Relaxed surfaces of IrCoIn6 (Cmmm)

Miller indices refer to the conventional cell with roughly a = 9.8 Å, b = 9.8 Å, c = 7.2 Å. A slab's termination, or an adsorbate's site, needn't be the most stable one. Unless it was free, the lattice is the bulk crystal's, which may come from another functional.

A (110) slab (8 Co, 48 In and 8 Ir atoms), relaxed in RPBE:
64
Lattice="7.3125 0 0 0 14.14 0 0 0 28.4799" pbc="T T F"
In 0 10.643 6.694
In 3.656 9.987 6.8
In 1.873 6.126 8.219
In 5.439 6.126 8.219
In 1.995 13.046 8.219
In 5.318 13.046 8.219
Co 3.656 0.862 8.46
Co 3.656 7.968 8.454
In 1.779 2.601 8.977
In 5.533 2.601 8.977
In 1.756 9.519 9.419
In 5.556 9.519 9.419
Ir 0 4.659 9.566
Ir 0 11.73 9.578
In 0 0.141 10.535
In 3.656 0.155 10.817
In 0 7.076 10.773
In 3.656 7.068 10.8
In 1.849 4.543 11.717
In 5.464 4.543 11.717
Ir 0 2.476 11.784
Ir 0 9.545 11.782
In 1.795 11.751 11.771
In 5.518 11.751 11.771
Co 3.656 5.921 13.138
In 1.91 1.091 13.176
In 5.402 1.091 13.176
In 1.955 8.159 13.185
In 5.357 8.159 13.185
Co 3.656 13.043 13.165
In 0 3.569 14.222
In 3.656 10.62 14.228
In 3.656 3.52 14.252
In 0 10.571 14.257
Co 3.656 1.097 15.315
In 1.955 5.981 15.295
In 5.357 5.981 15.295
Co 3.656 8.219 15.342
In 1.91 13.049 15.304
In 5.402 13.049 15.304
In 1.795 2.389 16.709
In 5.518 2.389 16.709
Ir 0 4.595 16.698
Ir 0 11.664 16.696
In 1.849 9.597 16.763
In 5.464 9.597 16.763
In 0 7.064 17.707
In 3.656 7.072 17.68
In 3.656 13.985 17.663
In 0 13.999 17.945
Ir 0 2.41 18.902
Ir 0 9.481 18.914
In 1.756 4.621 19.061
In 5.556 4.621 19.061
In 1.779 11.539 19.502
In 5.533 11.539 19.502
Co 3.656 6.172 20.026
Co 3.656 13.278 20.02
In 1.995 1.094 20.261
In 5.318 1.094 20.261
In 1.873 8.014 20.26
In 5.439 8.014 20.26
In 3.656 4.153 21.68
In 0 3.497 21.786

A (110) slab with H added as an adsorbate (8 Co, 1 H, 48 In and 8 Ir atoms), relaxed in RPBE with the first 50 atoms held:
65
Lattice="7.3125 0 0 0 14.14 0 0 0 28.4799" pbc="T T F"
In 0 10.643 5.444
In 3.656 9.987 5.55
In 1.873 6.126 6.969
In 5.439 6.126 6.969
In 1.995 13.046 6.969
In 5.318 13.046 6.969
Co 3.656 0.862 7.21
Co 3.656 7.968 7.204
In 1.779 2.601 7.727
In 5.533 2.601 7.727
In 1.756 9.519 8.169
In 5.556 9.519 8.169
Ir 0 4.659 8.316
Ir 0 11.73 8.328
In 0 0.141 9.285
In 0 7.076 9.523
In 3.656 7.068 9.55
In 3.656 0.155 9.567
Ir 0 2.476 10.534
In 1.849 4.543 10.467
In 5.464 4.543 10.467
Ir 0 9.545 10.532
In 1.795 11.751 10.521
In 5.518 11.751 10.521
In 1.91 1.091 11.926
In 5.402 1.091 11.926
Co 3.656 5.921 11.888
In 1.955 8.159 11.935
In 5.357 8.159 11.935
Co 3.656 13.043 11.915
In 3.656 3.52 13.002
In 0 3.569 12.972
In 0 10.571 13.007
In 3.656 10.62 12.978
In 1.955 5.981 14.045
In 5.357 5.981 14.045
Co 3.656 1.097 14.065
Co 3.656 8.219 14.092
In 1.91 13.049 14.054
In 5.402 13.049 14.054
Ir 0 4.595 15.448
Ir 0 11.664 15.446
In 1.795 2.389 15.459
In 5.518 2.389 15.459
In 1.849 9.597 15.513
In 5.464 9.597 15.513
In 3.656 7.072 16.43
In 3.656 13.985 16.413
In 0 7.064 16.457
In 0 13.999 16.695
Ir 0.016 2.395 17.699
In 5.55 4.648 17.722
Ir 0.004 9.498 17.676
In 1.775 4.591 17.879
In 1.805 11.525 18.283
In 5.517 11.544 18.272
Co 3.667 6.182 18.772
Co 3.654 13.24 18.814
In 1.96 0.977 19.013
In 5.273 1.079 19.036
In 1.871 8.008 19.016
In 5.445 8.018 19.026
H 3.691 12.675 20.216
In 7.156 3.568 20.475
In 3.953 4.253 20.477

A (110) slab with H added as an adsorbate (8 Co, 1 H, 48 In and 8 Ir atoms), relaxed in RPBE with the first 50 atoms held:
65
Lattice="7.3125 0 0 0 14.14 0 0 0 28.4799" pbc="T T F"
In 0 10.643 5.444
In 3.656 9.987 5.55
In 1.873 6.126 6.969
In 5.439 6.126 6.969
In 1.995 13.046 6.969
In 5.318 13.046 6.969
Co 3.656 0.862 7.21
Co 3.656 7.968 7.204
In 1.779 2.601 7.727
In 5.533 2.601 7.727
In 1.756 9.519 8.169
In 5.556 9.519 8.169
Ir 0 4.659 8.316
Ir 0 11.73 8.328
In 0 0.141 9.285
In 0 7.076 9.523
In 3.656 7.068 9.55
In 3.656 0.155 9.567
Ir 0 2.476 10.534
In 1.849 4.543 10.467
In 5.464 4.543 10.467
Ir 0 9.545 10.532
In 1.795 11.751 10.521
In 5.518 11.751 10.521
In 1.91 1.091 11.926
In 5.402 1.091 11.926
Co 3.656 5.921 11.888
In 1.955 8.159 11.935
In 5.357 8.159 11.935
Co 3.656 13.043 11.915
In 3.656 3.52 13.002
In 0 3.569 12.972
In 0 10.571 13.007
In 3.656 10.62 12.978
In 1.955 5.981 14.045
In 5.357 5.981 14.045
Co 3.656 1.097 14.065
Co 3.656 8.219 14.092
In 1.91 13.049 14.054
In 5.402 13.049 14.054
Ir 0 4.595 15.448
Ir 0 11.664 15.446
In 1.795 2.389 15.459
In 5.518 2.389 15.459
In 1.849 9.597 15.513
In 5.464 9.597 15.513
In 3.656 7.072 16.43
In 3.656 13.985 16.413
In 0 7.064 16.457
In 0 13.999 16.695
Ir 0 2.397 17.638
In 1.755 4.593 17.793
In 5.558 4.593 17.793
Ir 0 9.466 17.826
In 1.835 11.585 18.079
In 5.478 11.585 18.079
Co 3.656 6.098 18.773
Co 3.656 13.292 18.763
In 1.996 1.108 19.022
In 5.317 1.108 19.022
In 1.901 7.905 19.018
In 5.411 7.905 19.018
H 0 10.079 19.322
In 3.656 4.038 20.397
In 0 3.491 20.544

A (110) slab with S added as an adsorbate (8 Co, 48 In, 8 Ir and 1 S atoms), relaxed in RPBE with the first 50 atoms held:
65
Lattice="7.3125 0 0 0 14.14 0 0 0 28.4799" pbc="T T F"
In 0 10.643 5.444
In 3.656 9.987 5.55
In 1.873 6.126 6.969
In 5.439 6.126 6.969
In 1.995 13.046 6.969
In 5.318 13.046 6.969
Co 3.656 0.862 7.21
Co 3.656 7.968 7.204
In 1.779 2.601 7.727
In 5.533 2.601 7.727
In 1.756 9.519 8.169
In 5.556 9.519 8.169
Ir 0 4.659 8.316
Ir 0 11.73 8.328
In 0 0.141 9.285
In 0 7.076 9.523
In 3.656 7.068 9.55
In 3.656 0.155 9.567
Ir 0 2.476 10.534
In 1.849 4.543 10.467
In 5.464 4.543 10.467
Ir 0 9.545 10.532
In 1.795 11.751 10.521
In 5.518 11.751 10.521
In 1.91 1.091 11.926
In 5.402 1.091 11.926
Co 3.656 5.921 11.888
In 1.955 8.159 11.935
In 5.357 8.159 11.935
Co 3.656 13.043 11.915
In 3.656 3.52 13.002
In 0 3.569 12.972
In 0 10.571 13.007
In 3.656 10.62 12.978
In 1.955 5.981 14.045
In 5.357 5.981 14.045
Co 3.656 1.097 14.065
Co 3.656 8.219 14.092
In 1.91 13.049 14.054
In 5.402 13.049 14.054
Ir 0 4.595 15.448
Ir 0 11.664 15.446
In 1.795 2.389 15.459
In 5.518 2.389 15.459
In 1.849 9.597 15.513
In 5.464 9.597 15.513
In 3.656 7.072 16.43
In 3.656 13.985 16.413
In 0 7.064 16.457
In 0 13.999 16.695
Ir 0.006 2.419 17.672
Ir 0.004 9.492 17.658
In 1.788 4.608 17.813
In 5.58 4.607 17.869
In 1.8 11.545 18.242
In 5.557 11.567 18.237
Co 3.661 6.217 18.79
Co 3.678 13.284 18.776
In 1.915 0.952 18.974
In 5.445 8.049 19.004
In 1.88 8.056 18.994
In 5.328 1.153 19.129
In 0.343 3.354 20.649
In 3.737 4.559 20.665
S 5.122 2.567 21.419

A (110) slab with S added as an adsorbate (8 Co, 48 In, 8 Ir and 1 S atoms), relaxed in RPBE with the first 50 atoms held:
65
Lattice="7.3125 0 0 0 14.14 0 0 0 28.4799" pbc="T T F"
In 0 10.643 5.444
In 3.656 9.987 5.55
In 1.873 6.126 6.969
In 5.439 6.126 6.969
In 1.995 13.046 6.969
In 5.318 13.046 6.969
Co 3.656 0.862 7.21
Co 3.656 7.968 7.204
In 1.779 2.601 7.727
In 5.533 2.601 7.727
In 1.756 9.519 8.169
In 5.556 9.519 8.169
Ir 0 4.659 8.316
Ir 0 11.73 8.328
In 0 0.141 9.285
In 0 7.076 9.523
In 3.656 7.068 9.55
In 3.656 0.155 9.567
Ir 0 2.476 10.534
In 1.849 4.543 10.467
In 5.464 4.543 10.467
Ir 0 9.545 10.532
In 1.795 11.751 10.521
In 5.518 11.751 10.521
In 1.91 1.091 11.926
In 5.402 1.091 11.926
Co 3.656 5.921 11.888
In 1.955 8.159 11.935
In 5.357 8.159 11.935
Co 3.656 13.043 11.915
In 3.656 3.52 13.002
In 0 3.569 12.972
In 0 10.571 13.007
In 3.656 10.62 12.978
In 1.955 5.981 14.045
In 5.357 5.981 14.045
Co 3.656 1.097 14.065
Co 3.656 8.219 14.092
In 1.91 13.049 14.054
In 5.402 13.049 14.054
Ir 0 4.595 15.448
Ir 0 11.664 15.446
In 1.795 2.389 15.459
In 5.518 2.389 15.459
In 1.849 9.597 15.513
In 5.464 9.597 15.513
In 3.656 7.072 16.43
In 3.656 13.985 16.413
In 0 7.064 16.457
In 0 13.999 16.695
Ir 0.018 2.419 17.589
Ir 0.04 9.452 17.667
In 1.774 4.605 17.838
In 5.596 4.662 17.765
In 5.499 11.408 18.139
In 1.789 11.561 18.194
Co 3.687 6.156 18.777
Co 3.708 13.241 18.802
In 2.038 1.144 18.952
In 1.903 8.005 19.027
In 5.459 8.013 19.033
In 5.251 1.423 19.134
S 5.428 13.179 20.142
In 3.839 4.062 20.357
In 0.065 3.448 20.598
